Relaxed structures: P42/nmc ZrO2(001) on P21/c Ca3WO6(001)

5 cells of ZrO2(001) on 2 of Ca3WO6(001), with [2-10] along [110]; the film is strained by +2.2% and −2.9% in the plane and +0.5% along its normal. The learned potential PET-MAD placed the film on the substrate, for up to three pairs of terminations. DFT then relaxed up to 6 Å on each side of the interface, with the rest of the substrate held and the rest of the film rigid, and the same atoms of each slab alone.

The interface (30 Ca, 130 O, 10 W and 35 Zr atoms), relaxed in r2SCAN+rVV10:
205
Lattice="5.5181 5.8114 0 -5.5181 5.8114 0 0 0 51.2" pbc="T T F"
O 0.948 4.418 6.501
O 0.948 10.23 6.501
O -3.882 6.942 7.031
O 1.636 6.942 7.031
Ca -2.726 3.073 7.071
Ca 2.792 3.073 7.071
W -5.23 5.799 7.47
W 0.288 5.799 7.47
O -0.918 1.487 7.664
O -0.918 7.299 7.664
O -1.324 4.713 7.776
O 4.194 4.713 7.776
O -4.623 5.412 9.141
O 0.895 5.412 9.141
Ca -2.454 6.225 9.131
Ca 3.065 6.225 9.131
Ca -0.066 3.156 9.19
Ca -0.066 8.967 9.19
O 2.243 2.666 9.375
O 2.243 8.477 9.375
O -1.72 4.499 10.67
O 3.798 4.499 10.67
O -1.116 1.844 10.751
O -1.116 7.655 10.751
W -2.679 2.919 11.185
W -2.679 8.73 11.185
Ca -5.427 5.791 11.259
Ca 0.091 5.791 11.259
O 1.284 3.922 11.607
O 1.284 9.733 11.607
O -3.582 7.113 11.769
O 1.936 7.113 11.769
O -2.033 3.217 12.997
O -2.033 9.028 12.997
Ca 0.178 2.558 13.146
Ca 0.178 8.369 13.146
Ca -2.766 5.464 13.243
Ca 2.752 5.464 13.243
O -0.555 6.122 13.391
O 4.964 6.123 13.391
O 0.994 4.208 14.62
O 0.994 10.019 14.62
O -3.872 6.827 14.782
O 1.647 6.827 14.782
Ca -2.686 2.906 15.186
W -5.445 5.811 15.186
W 0.074 5.811 15.186
Ca -2.686 8.717 15.186
O -1.499 4.796 15.59
O 4.019 4.796 15.59
O -0.847 1.604 15.752
O -0.847 7.415 15.752
O -4.817 5.5 16.981
O 0.702 5.5 16.981
Ca -2.605 6.159 17.129
Ca 2.913 6.159 17.129
Ca -0.031 3.253 17.226
Ca -0.031 9.065 17.226
O 2.18 2.595 17.375
O 2.18 8.406 17.375
O -1.789 4.51 18.603
O 3.729 4.51 18.603
O -1.137 1.89 18.765
O -1.137 7.701 18.765
W -2.71 2.906 19.169
Ca -5.469 5.811 19.169
Ca 0.049 5.811 19.169
W -2.71 8.717 19.169
O 1.235 3.921 19.574
O 1.235 9.733 19.574
O -3.631 7.113 19.736
O 1.887 7.113 19.736
O -2.079 3.199 20.98
O -2.087 9.039 20.966
Ca 0.144 2.556 21.071
Ca 0.124 8.352 21.093
Ca -2.83 5.482 21.227
Ca 2.657 5.497 21.215
O -0.608 6.123 21.337
O 4.891 6.16 21.403
O 0.949 4.252 22.445
O 0.966 10.055 22.369
O 1.523 6.883 22.93
O -4.019 6.965 22.863
Ca -2.689 2.922 23.13
Ca 2.777 2.94 23.119
W -0.109 5.723 23.181
W 0.049 11.568 23.185
O -1.772 4.91 23.447
O 4.008 4.715 23.573
O -0.967 7.374 23.771
O -0.98 1.457 23.966
O -4.624 5.127 24.725
O 0.497 5.142 24.824
Ca 2.599 5.978 24.814
Ca -0.234 9.033 25.127
Ca -2.732 6.376 25.21
Ca 0.239 2.849 25.507
O 2.662 3.057 25.64
O 1.333 7.777 26.643
O 0.948 1.033 26.745
O -1.707 3.17 26.671
O 3.168 5.708 26.926
O -1.186 6.416 26.971
O -0.522 9.687 27.26
Zr 2.685 3.809 27.525
O 0.696 3.994 27.687
Zr 3.054 7.466 27.803
Zr -1.188 4.672 27.95
Zr -4.946 5.584 28.102
Zr -0.119 7.829 28.105
O -3.154 4.805 28.718
O -2.011 8.305 28.937
O 4.483 6.335 29.175
O 1.6 7.439 29.241
O -1.595 3.04 29.487
O 2.415 4.807 29.639
O -0.675 6.094 29.566
O -4.197 7.081 29.657
O 0.231 9.619 29.706
Zr -2.406 6.973 30.572
Zr 2.058 9.262 30.599
Zr -0.191 2.096 30.669
Zr 4.145 4.606 30.654
Zr 1.012 5.779 30.736
O 0.397 3.949 31.536
O -2.879 5.162 31.555
O 4.776 6.265 31.743
O 1.529 7.503 31.717
O -1.834 8.634 31.65
O 1.502 1.663 32.207
O -1.807 2.82 32.188
O 2.572 5.165 32.226
O -0.679 6.313 32.213
O 0.443 9.801 32.239
Zr 2.049 3.412 33.221
Zr -1.262 4.574 33.221
Zr -4.572 5.737 33.221
Zr 3.153 6.899 33.221
Zr -0.158 8.061 33.221
O 0.394 3.995 34.288
O -2.916 5.157 34.288
O 4.809 6.319 34.288
O 1.498 7.482 34.288
O -1.813 8.644 34.288
O 1.499 1.67 34.799
O -1.812 2.832 34.799
O 2.603 5.157 34.799
O -0.708 6.319 34.799
O 0.395 9.806 34.799
Zr -0.158 2.249 35.866
Zr 4.256 4.573 35.866
Zr 0.945 5.735 35.866
Zr -2.366 6.898 35.866
Zr 2.049 9.222 35.866
O 0.393 3.993 36.884
O -2.918 5.155 36.884
O 4.808 6.318 36.884
O 1.497 7.48 36.884
O -1.814 8.642 36.884
O 1.496 1.669 37.431
O -1.815 2.831 37.431
O 2.6 5.155 37.431
O -0.711 6.318 37.431
O 0.392 9.805 37.431
Zr 2.049 3.412 38.448
Zr -1.262 4.574 38.448
Zr -4.572 5.737 38.448
Zr 3.153 6.899 38.448
Zr -0.158 8.061 38.448
O 0.397 4.003 39.486
O -2.914 5.166 39.486
O 4.812 6.328 39.486
O 1.501 7.49 39.486
O -1.81 8.653 39.486
O 1.502 1.675 40.078
O -1.809 2.837 40.078
O 2.605 5.162 40.078
O -0.706 6.324 40.078
O 0.398 9.811 40.078
Zr -0.162 2.237 41.115
Zr 4.252 4.562 41.115
Zr 0.941 5.724 41.115
Zr -2.369 6.886 41.115
Zr 2.045 9.211 41.115
O 0.401 3.98 42.06
O -2.91 5.142 42.06
O 4.816 6.304 42.06
O 1.505 7.467 42.06
O -1.806 8.629 42.06
O 1.507 1.654 42.803
O -1.804 2.816 42.803
O 2.611 5.14 42.803
O -0.7 6.303 42.803
O 0.404 9.79 42.803
Zr 2.058 3.397 43.713
Zr -1.253 4.559 43.713
Zr -4.564 5.722 43.713
Zr 3.162 6.884 43.713
Zr -0.149 8.046 43.713
O 0.402 3.978 44.699
O -2.909 5.14 44.699
O 4.816 6.302 44.699
O 1.506 7.465 44.699
O -1.805 8.627 44.699

The strained slab of P42/nmc ZrO2(001) alone (70 O and 35 Zr atoms), relaxed in r2SCAN+rVV10:
105
Lattice="5.5181 5.8114 0 -5.5181 5.8114 0 0 0 32" pbc="T T F"
O 2.399 4.358 7.137
O -0.913 5.52 7.137
O -4.223 6.683 7.138
O 3.502 7.845 7.137
O 0.192 9.007 7.137
Zr 1.812 2.569 8.021
Zr -1.499 3.731 8.021
Zr 2.915 6.055 8.021
Zr -0.396 7.218 8.021
Zr 0.708 10.705 8.021
O 0.245 3.423 8.958
O -3.065 4.585 8.959
O 4.66 5.748 8.958
O 1.349 6.909 8.958
O -1.962 8.072 8.959
O -1.922 2.503 9.849
O 2.492 4.828 9.849
O -0.818 5.991 9.849
O -4.129 7.153 9.85
O 0.285 9.477 9.85
Zr -0.155 2.255 10.827
Zr 4.26 4.579 10.827
Zr 0.949 5.741 10.827
Zr -2.362 6.904 10.827
Zr 2.053 9.229 10.827
O 0.384 3.98 11.786
O -2.927 5.142 11.786
O 4.798 6.304 11.786
O 1.487 7.466 11.786
O -1.823 8.629 11.787
O 1.493 1.676 12.416
O -1.818 2.838 12.416
O 2.597 5.162 12.415
O -0.714 6.325 12.416
O 0.39 9.812 12.415
Zr 2.049 3.42 13.401
Zr -1.262 4.582 13.401
Zr -4.572 5.745 13.401
Zr 3.153 6.907 13.401
Zr -0.158 8.069 13.401
O 0.395 4.003 14.468
O -2.916 5.165 14.468
O 4.809 6.327 14.468
O 1.498 7.49 14.468
O -1.813 8.652 14.468
O 1.499 1.678 14.979
O -1.812 2.84 14.979
O 2.603 5.165 14.979
O -0.708 6.327 14.979
O 0.395 9.814 14.979
Zr -0.158 2.257 16.046
Zr 4.256 4.581 16.046
Zr 0.945 5.744 16.046
Zr -2.366 6.906 16.046
Zr 2.049 9.23 16.046
O 0.393 4.001 17.064
O -2.918 5.163 17.064
O 4.808 6.326 17.064
O 1.497 7.488 17.064
O -1.814 8.65 17.064
O 1.496 1.677 17.611
O -1.815 2.839 17.611
O 2.599 5.163 17.611
O -0.711 6.326 17.611
O 0.392 9.813 17.611
Zr 2.049 3.42 18.628
Zr -1.262 4.582 18.628
Zr -4.572 5.745 18.628
Zr 3.153 6.907 18.628
Zr -0.158 8.069 18.628
O 0.397 4.011 19.666
O -2.914 5.174 19.666
O 4.812 6.336 19.666
O 1.501 7.498 19.666
O -1.81 8.661 19.666
O 1.502 1.683 20.258
O -1.809 2.845 20.258
O 2.605 5.17 20.258
O -0.706 6.332 20.258
O 0.398 9.819 20.258
Zr -0.162 2.245 21.295
Zr 4.252 4.57 21.295
Zr 0.941 5.732 21.295
Zr -2.369 6.894 21.295
Zr 2.045 9.219 21.295
O 0.401 3.988 22.24
O -2.91 5.15 22.24
O 4.816 6.312 22.24
O 1.505 7.475 22.24
O -1.806 8.637 22.24
O 1.507 1.662 22.983
O -1.804 2.824 22.983
O 2.611 5.148 22.983
O -0.7 6.311 22.983
O 0.403 9.797 22.983
Zr 2.058 3.405 23.893
Zr -1.253 4.567 23.893
Zr -4.564 5.73 23.893
Zr 3.162 6.892 23.893
Zr -0.149 8.054 23.893
O 0.402 3.986 24.879
O -2.909 5.148 24.879
O 4.816 6.31 24.879
O 1.506 7.473 24.879
O -1.805 8.635 24.879

The interface (30 Ca, 130 O, 10 W and 35 Zr atoms), relaxed in r2SCAN+rVV10:
205
Lattice="5.5181 5.8114 0 -5.5181 5.8114 0 0 0 51.2" pbc="T T F"
O -4.846 5.48 6.743
O 0.672 5.48 6.743
O 2.389 2.595 7.064
Ca 0.253 3.37 7.108
Ca -2.838 6.123 7.083
Ca 2.68 6.123 7.083
O 2.389 8.407 7.064
Ca 0.253 9.181 7.108
O -1.749 4.553 8.359
O 3.769 4.553 8.359
O -0.961 1.985 8.542
O -0.961 7.796 8.542
W -2.589 2.909 8.865
Ca -5.445 5.834 8.87
Ca 0.073 5.834 8.87
W -2.589 8.72 8.865
O 1.299 3.881 9.248
O 1.299 9.692 9.248
O -3.487 7.046 9.348
O 2.031 7.046 9.348
O -2.042 3.202 10.693
O -2.042 9.013 10.693
Ca 0.183 2.562 10.819
Ca 0.183 8.374 10.819
Ca -2.761 5.456 10.917
Ca 2.757 5.456 10.917
O -0.554 6.13 11.078
O 4.964 6.13 11.078
O 0.994 4.208 12.295
O 0.994 10.019 12.295
O -3.872 6.827 12.457
O 1.647 6.827 12.457
Ca -2.686 2.906 12.861
W -5.445 5.811 12.861
W 0.074 5.811 12.861
Ca -2.686 8.717 12.861
O -1.499 4.796 13.266
O 4.019 4.796 13.266
O -0.847 1.604 13.428
O -0.847 7.415 13.428
O -4.817 5.5 14.656
O 0.702 5.5 14.656
Ca -2.605 6.159 14.805
Ca 2.913 6.159 14.805
Ca -0.031 3.253 14.901
Ca -0.031 9.065 14.901
O 2.18 2.595 15.05
O 2.18 8.406 15.05
O -1.789 4.51 16.278
O 3.729 4.51 16.278
O -1.137 1.89 16.441
O -1.137 7.701 16.441
W -2.71 2.906 16.845
Ca -5.469 5.811 16.845
Ca 0.049 5.811 16.845
W -2.71 8.717 16.845
O 1.235 3.921 17.249
O 1.235 9.733 17.249
O -3.631 7.113 17.411
O 1.887 7.113 17.411
O -2.082 3.217 18.64
O -2.082 9.028 18.64
Ca 0.129 2.558 18.788
Ca 0.129 8.369 18.788
Ca -2.815 5.464 18.885
Ca 2.703 5.464 18.885
O -0.604 6.123 19.034
O 4.915 6.122 19.034
O 0.945 4.208 20.262
O 0.945 10.019 20.262
O -3.854 6.794 20.469
O 1.6 6.824 20.461
W 0.021 0.025 20.845
W 0.018 5.825 20.818
Ca -2.732 8.704 20.821
Ca 2.756 8.703 20.793
O -0.858 1.696 21.129
O -1.548 4.755 21.117
O 3.997 4.77 21.303
O -0.931 7.419 21.341
Ca -0.127 3.255 22.602
O 0.503 5.474 22.614
O -4.943 5.775 22.663
Ca -2.612 5.926 22.705
Ca -0.106 8.926 22.878
O -3.42 3.675 22.975
Ca 2.736 5.727 22.98
O 1.96 3.019 23.334
O -1.44 1.641 23.861
O -1.531 7.472 24.142
O 1.487 7.431 24.189
O -1.412 4.244 24.288
O 4.08 4.359 24.357
W -2.674 2.862 24.462
Ca 0.108 0.374 24.87
Ca -0.058 5.947 25.045
W -2.61 8.8 24.953
O 1.844 4.381 25.872
O -3.618 7.455 25.917
O 2.244 9.168 26.133
O -1.425 8.557 26.552
O -1.012 1.952 26.662
O 0.214 10.741 26.716
O -1.638 5.465 26.79
O 0.913 6.883 26.946
Zr 0.468 8.826 27.532
Zr -1.672 3.616 27.715
Zr -2.383 7.046 27.693
Zr 1.652 5.232 27.805
Zr -0.378 0.544 27.967
O 0.126 4.145 28.514
O 3.431 5.633 28.662
O -4.139 6.86 28.826
O 2.183 8.882 28.762
O -0.877 7.868 28.913
O 2.361 3.419 29.271
O 0.11 10.35 29.323
O -1.022 2.125 29.398
O -2.064 5.489 29.351
O 1.241 6.407 29.563
Zr 0.686 2.909 30.323
Zr -3.804 5.217 30.442
Zr 2.756 7.495 30.428
Zr -1.599 9.829 30.376
Zr -0.537 6.391 30.467
O 0.005 4.556 31.368
O 3.365 5.729 31.392
O -4.384 6.946 31.4
O 2.233 9.25 31.398
O -1.074 8.118 31.466
O 2.227 3.443 31.94
O -1.138 2.253 31.999
O -2.18 5.783 31.969
O 1.127 6.938 32.006
O 0.076 10.436 31.967
Zr -1.626 4.029 32.981
Zr 1.685 5.192 32.981
Zr 4.996 6.354 32.981
Zr -2.729 7.516 32.981
Zr 0.581 8.678 32.981
O 0.029 4.612 34.048
O 3.34 5.774 34.048
O -4.385 6.936 34.048
O -1.075 8.099 34.048
O 2.236 9.261 34.048
O -1.075 2.287 34.559
O 2.236 3.45 34.559
O -2.179 5.774 34.559
O 1.132 6.936 34.559
O 0.028 10.423 34.559
Zr 0.582 2.866 35.626
Zr -3.833 5.19 35.626
Zr -0.522 6.353 35.626
Zr 2.789 7.515 35.626
Zr -1.625 9.839 35.626
O 0.03 4.61 36.644
O 3.341 5.772 36.644
O -4.384 6.935 36.644
O -1.073 8.097 36.644
O 2.238 9.259 36.644
O -1.072 2.286 37.191
O 2.239 3.448 37.191
O -2.176 5.773 37.191
O 1.135 6.935 37.191
O 0.031 10.422 37.191
Zr -1.626 4.029 38.208
Zr 1.685 5.192 38.208
Zr 4.996 6.354 38.208
Zr -2.729 7.516 38.208
Zr 0.581 8.678 38.208
O -3.284 3.458 39.246
O 0.026 4.621 39.246
O 3.337 5.783 39.246
O -4.388 6.945 39.246
O -1.077 8.107 39.246
O -1.078 2.292 39.838
O 2.233 3.454 39.838
O -2.182 5.779 39.838
O 1.129 6.941 39.838
O 0.026 10.428 39.838
Zr 0.586 2.854 40.875
Zr -3.829 5.179 40.875
Zr -0.518 6.341 40.875
Zr 2.793 7.503 40.875
Zr -1.622 9.828 40.875
O 0.022 4.597 41.82
O 3.333 5.759 41.82
O -4.392 6.921 41.82
O -1.081 8.084 41.82
O 2.23 9.246 41.82
O -1.083 2.271 42.563
O 2.227 3.433 42.563
O -2.187 5.758 42.563
O 1.124 6.92 42.563
O 0.02 10.407 42.563
Zr -1.635 4.014 43.473
Zr 1.676 5.176 43.473
Zr 4.987 6.339 43.473
Zr -2.738 7.501 43.473
Zr 0.572 8.663 43.473
O 0.021 4.595 44.459
O 3.332 5.757 44.459
O -4.393 6.919 44.459
O -1.082 8.082 44.459
O 2.229 9.244 44.459
